Relaxed structures from a DFT study of the aqueous equilibrium [TaO(OH)3(H2O)2] + C6H5NO2 ⇌ [TaO(C6H4NO2)(OH)2(H2O)] + 2 H2O; ligand, in any protonation state: picolinate

They can include metastable forms and fragments. Learned potentials proposed many of the starting structures.

A dissolved species (6 C, 8 H, 1 N, 6 O and 1 Ta atoms, singlet), relaxed in B3LYP-D4 in a continuum of water:
22
pbc="F F F"
Ta -0.328 -1.931 -0.5
N 0.343 0.227 0.134
C 1.608 0.657 0.221
C 1.915 1.965 0.601
C 0.874 2.845 0.899
C -0.444 2.39 0.809
C -0.666 1.072 0.422
C -2.046 0.478 0.293
O -2.048 -0.761 -0.084
O -3.057 1.136 0.531
H 2.389 -0.065 -0.02
H 2.958 2.278 0.659
H 1.084 3.873 1.2
H -1.292 3.038 1.033
O -0.44 -1.109 -2.247
O -0.294 -2.249 1.401
O 1.537 -2.391 -0.712
O -1.278 -3.552 -0.941
H -0.748 -0.249 -2.564
H -0.499 -1.738 2.196
H 2.048 -2.162 -1.504
H -1.617 -3.752 -1.827

A dissolved species (6 C, 10 H, 1 N, 7 O and 1 Ta atoms, singlet), relaxed in B3LYP-D4 in a continuum of water:
25
pbc="F F F"
Ta -0.864 -2.521 0.328
N -0.164 1.306 0.461
C -0.588 2.569 0.364
C 0.289 3.636 0.152
C 1.651 3.364 0.027
C 2.089 2.041 0.121
C 1.148 1.034 0.344
C 1.587 -0.409 0.466
O 0.687 -1.256 0.857
O 2.753 -0.721 0.227
H -1.665 2.73 0.46
H -0.097 4.655 0.086
H 2.367 4.171 -0.142
H 3.144 1.785 0.027
O -0.469 -1.481 -1.812
O -1.106 -3.211 1.93
O 0.329 -3.815 -0.525
O -2.52 -3.038 -0.582
O -1.89 -0.608 0.626
H -0.721 -0.545 -1.875
H 0.45 -1.522 -2.124
H 0.727 -4.523 0.002
H -3.246 -3.425 -0.07
H -2.665 -0.418 0.076
H -1.226 0.205 0.577

A dissolved species (6 C, 6 H, 1 N, 5 O and 1 Ta atoms, singlet), relaxed in B3LYP-D4 in a continuum of water:
19
pbc="F F F"
Ta 1.472 -0.853 -1.453
N -0.25 -0.146 -0.108
C -1.534 -0.054 -0.487
C -2.53 0.351 0.403
C -2.18 0.673 1.714
C -0.84 0.576 2.104
C 0.091 0.159 1.162
C 1.556 0.003 1.454
O 2.24 -0.407 0.418
O 2.043 0.239 2.55
H -1.76 -0.308 -1.523
H -3.563 0.412 0.059
H -2.94 0.997 2.428
H -0.515 0.816 3.117
O 0.383 -0.161 -2.896
O 1.174 -2.581 -1.487
O 3.253 -0.68 -2.205
H 0.199 0.785 -3.001
H 3.701 0.18 -2.247

A dissolved species (6 C, 8 H, 1 N, 6 O and 1 Ta atoms, singlet), relaxed in B3LYP-D4 in a continuum of water:
22
pbc="F F F"
Ta -0.777 -0.665 -1.736
N 0.358 -0.456 0.266
C 0.206 -1.261 1.327
C 0.959 -1.087 2.49
C 1.886 -0.047 2.549
C 2.039 0.791 1.44
C 1.256 0.549 0.317
C 1.336 1.371 -0.941
O 0.53 0.958 -1.876
O 2.093 2.328 -1.052
H -0.534 -2.057 1.237
H 0.81 -1.764 3.332
H 2.486 0.112 3.447
H 2.75 1.617 1.435
O -2.069 -1.737 -0.751
O 0.244 -1.951 -2.383
O -1.732 -0.128 -3.352
O -1.998 1.122 -0.678
H -2.962 1.028 -0.616
H -2.348 0.62 -3.317
H -2.694 -1.358 -0.115
H -1.84 2.016 -1.021

A dissolved species with 12 outer waters (6 C, 32 H, 1 N, 18 O and 1 Ta atoms, singlet), relaxed in B3LYP-D4 in a continuum of water:
58
pbc="F F F"
Ta -0.649 0.003 0.767
N 0.674 1.702 1.73
C 1.998 1.84 1.602
C 2.686 2.897 2.202
C 1.971 3.83 2.954
C 0.588 3.68 3.085
C -0.021 2.601 2.454
C -1.502 2.347 2.511
O -1.887 1.298 1.857
O -2.263 3.089 3.134
H 2.513 1.088 1.004
H 3.766 2.979 2.074
H 2.483 4.667 3.433
H -0.015 4.383 3.66
O -0.719 1.387 -0.696
O -0.227 -0.941 2.384
O 0.984 -0.662 -0.054
O -2.041 -1.076 0.09
H -1.569 1.411 -1.211
H 0.587 -0.959 2.951
H 1.304 -0.267 -0.894
H -1.976 -1.617 -0.76
O -3.027 1.472 -2.135
H -3.356 0.584 -2.425
H -2.895 1.972 -2.954
O 2.753 -2.262 1.185
H 2.153 -1.633 0.704
H 3.644 -2.068 0.855
O 0.341 -1.54 -3.572
H 0.128 -1.427 -4.51
H 0.656 -0.655 -3.258
O 2.16 -1.127 3.639
H 2.58 -0.254 3.685
H 2.523 -1.54 2.818
O -3.968 -1.019 -2.833
H -4.159 -1.125 -3.777
H -3.249 -1.663 -2.64
O -4.974 2.401 3.008
H -4.024 2.651 3.063
H -5.433 3.066 3.543
O 1.817 -4.366 -0.504
H 2.044 -3.999 -1.392
H 2.135 -3.694 0.136
O 1.212 0.749 -2.418
H 1.824 1.448 -2.691
H 0.489 1.179 -1.888
O -1.769 -2.51 -2.089
H -1.009 -2.161 -2.615
H -1.461 -3.365 -1.69
O -0.873 -4.7 -0.772
H 0.105 -4.586 -0.635
H -0.967 -5.56 -1.207
O 0.13 4.007 -0.707
H 0.86 4.077 -0.075
H -0.153 3.062 -0.659
O 2.299 -3.407 -3.043
H 3.155 -2.97 -3.162
H 1.626 -2.718 -3.261

A dissolved species with 12 outer waters (6 C, 32 H, 1 N, 18 O and 1 Ta atoms, singlet), relaxed in B3LYP-D4 in a continuum of water:
58
pbc="F F F"
Ta 0.198 -0.417 0.391
N 1.251 1.544 1.089
C 2.577 1.709 1.188
C 3.137 2.917 1.611
C 2.292 3.977 1.938
C 0.909 3.799 1.833
C 0.43 2.568 1.402
C -1.036 2.272 1.244
O -1.293 1.097 0.782
O -1.899 3.102 1.548
H 3.199 0.855 0.924
H 4.221 3.009 1.678
H 2.702 4.932 2.272
H 0.208 4.597 2.076
O 0.222 0.452 -1.362
O -0.069 -0.782 2.262
O 1.912 -1.24 0.267
O -1.069 -1.766 -0.197
H -0.335 1.19 -1.718
H -0.893 -0.602 2.788
H 2.212 -1.767 -0.545
H -1.601 -1.662 -1.036
O -1.42 2.4 -2.311
H -2.242 1.96 -1.981
H -1.493 2.387 -3.277
O 3.629 -1.467 2.408
H 3.002 -1.421 1.648
H 3.846 -2.407 2.499
O 0.238 -4.147 -1.003
H -0.33 -4.536 -1.685
H -0.258 -3.361 -0.681
O 5.833 0.123 1.889
H 6.089 -0.043 0.97
H 5.055 -0.465 2.042
O -2.995 -2.588 1.625
H -3.839 -2.533 1.151
H -2.315 -2.32 0.962
O -1.182 -1.168 -4.612
H -1.418 -0.375 -5.116
H -0.257 -1.009 -4.298
O -2.609 -1.44 -2.342
H -2.116 -1.335 -3.201
H -3.236 -2.166 -2.479
O -2.483 -0.581 3.478
H -2.79 -1.295 2.871
H -3.003 0.212 3.211
O -3.994 1.654 2.685
H -4.618 1.358 2.005
H -3.344 2.213 2.202
O 1.291 -0.791 -3.487
H 1.904 -0.199 -3.949
H 0.957 -0.277 -2.702
O -3.406 0.931 -1.088
H -3.211 0.08 -1.539
H -2.814 0.931 -0.308
O 2.449 -2.701 -1.836
H 1.698 -3.315 -1.653
H 2.106 -2.092 -2.532

A dissolved species with 12 outer waters (6 C, 32 H, 1 N, 18 O and 1 Ta atoms, singlet), relaxed in B3LYP-D4 in a continuum of water:
58
pbc="F F F"
Ta 0.139 -0.36 -1.461
N 1.655 0.194 0.217
C 1.544 -0.137 1.509
C 2.506 0.243 2.447
C 3.611 0.982 2.024
C 3.72 1.325 0.673
C 2.717 0.913 -0.196
C 2.714 1.241 -1.664
O 1.665 0.795 -2.293
O 3.62 1.874 -2.194
H 0.666 -0.714 1.794
H 2.38 -0.044 3.492
H 4.379 1.291 2.735
H 4.561 1.905 0.292
O -1.084 -0.847 -0.008
O 0.894 -1.963 -1.71
O -1.009 -0.195 -2.993
O -0.541 1.736 -0.889
H -1.281 1.777 -0.251
H -1.594 0.595 -3.143
H -1.634 -0.155 0.411
H 0.052 2.527 -0.729
O 3.873 -2.78 0.975
H 3.867 -1.995 1.543
H 2.928 -3.061 0.915
O -4.644 -0.503 0.559
H -5.504 -0.293 0.954
H -4.37 -1.362 0.97
O -3.336 3.33 -1.098
H -3.255 2.675 -0.365
H -4.258 3.63 -1.081
O -1.457 5.338 -0.689
H -1.725 5.831 0.101
H -2.152 4.647 -0.809
O 0.874 3.928 -0.532
H 0.087 4.531 -0.512
H 1.271 3.984 0.351
O -2.594 1.97 -3.421
H -3.406 1.757 -3.903
H -2.893 2.442 -2.607
O -3.852 -2.912 1.611
H -4.213 -3.086 2.494
H -2.872 -2.963 1.718
O -1.065 -2.888 1.727
H -1.047 -2.112 1.104
H -0.818 -2.52 2.59
O 1.879 -6.237 -0.272
H 1.677 -5.302 -0.027
H 2.842 -6.305 -0.202
O 3.743 -2.028 -1.758
H 2.766 -1.986 -1.824
H 3.895 -2.246 -0.813
O 1.325 -3.63 0.414
H 1.164 -3.06 -0.379
H 0.534 -3.487 0.978
O -2.751 1.361 0.779
H -2.691 1.646 1.704
H -3.502 0.702 0.741

A dissolved species with 12 outer waters (6 C, 32 H, 1 N, 18 O and 1 Ta atoms, singlet), relaxed in B3LYP-D4 in a continuum of water:
58
pbc="F F F"
Ta 0.41 -0.342 -0.467
N 1.587 -0.935 1.439
C 1.142 -1.758 2.397
C 1.936 -2.1 3.493
C 3.219 -1.562 3.596
C 3.673 -0.693 2.599
C 2.825 -0.41 1.536
C 3.191 0.505 0.403
O 2.298 0.562 -0.533
O 4.241 1.148 0.388
H 0.13 -2.145 2.279
H 1.542 -2.778 4.252
H 3.86 -1.812 4.443
H 4.665 -0.242 2.636
O -1.219 -0.867 0.448
O 0.808 -1.92 -1.235
O -0.168 0.67 -1.994
O 0.133 1.517 0.845
H -0.796 1.638 1.168
H -0.47 1.627 -1.994
H -1.764 -0.193 0.926
H 0.461 2.395 0.512
O 0.973 3.863 -0.152
H 0.957 4.613 0.462
H 1.916 3.78 -0.455
O -3.779 -0.095 -2.413
H -3.067 -0.164 -3.092
H -3.625 -0.898 -1.861
O 0.579 -4.354 0.114
H 1.154 -4.283 0.889
H 0.662 -3.481 -0.332
O -3.442 2.16 -0.96
H -3.585 1.333 -1.502
H -4.264 2.668 -1.034
O -1.051 3.16 -1.975
H -0.461 3.544 -1.293
H -1.911 2.96 -1.537
O -1.049 -3.038 -2.926
H -0.303 -2.726 -2.359
H -0.769 -3.89 -3.292
O -2.457 1.334 1.443
H -2.943 1.683 0.657
H -2.993 1.525 2.247
O -3.947 1.847 3.702
H -4.111 1.047 4.226
H -3.504 2.453 4.316
O 3.542 3.512 -0.999
H 4.146 4.225 -0.74
H 3.894 2.706 -0.56
O -3.019 -2.39 -1.007
H -2.436 -2.76 -1.704
H -2.391 -1.907 -0.423
O -1.556 -0.512 -4.067
H -0.99 -0.057 -3.402
H -1.422 -1.46 -3.852
O 3.506 -2.673 -1.136
H 2.561 -2.41 -1.187
H 3.48 -3.62 -0.934
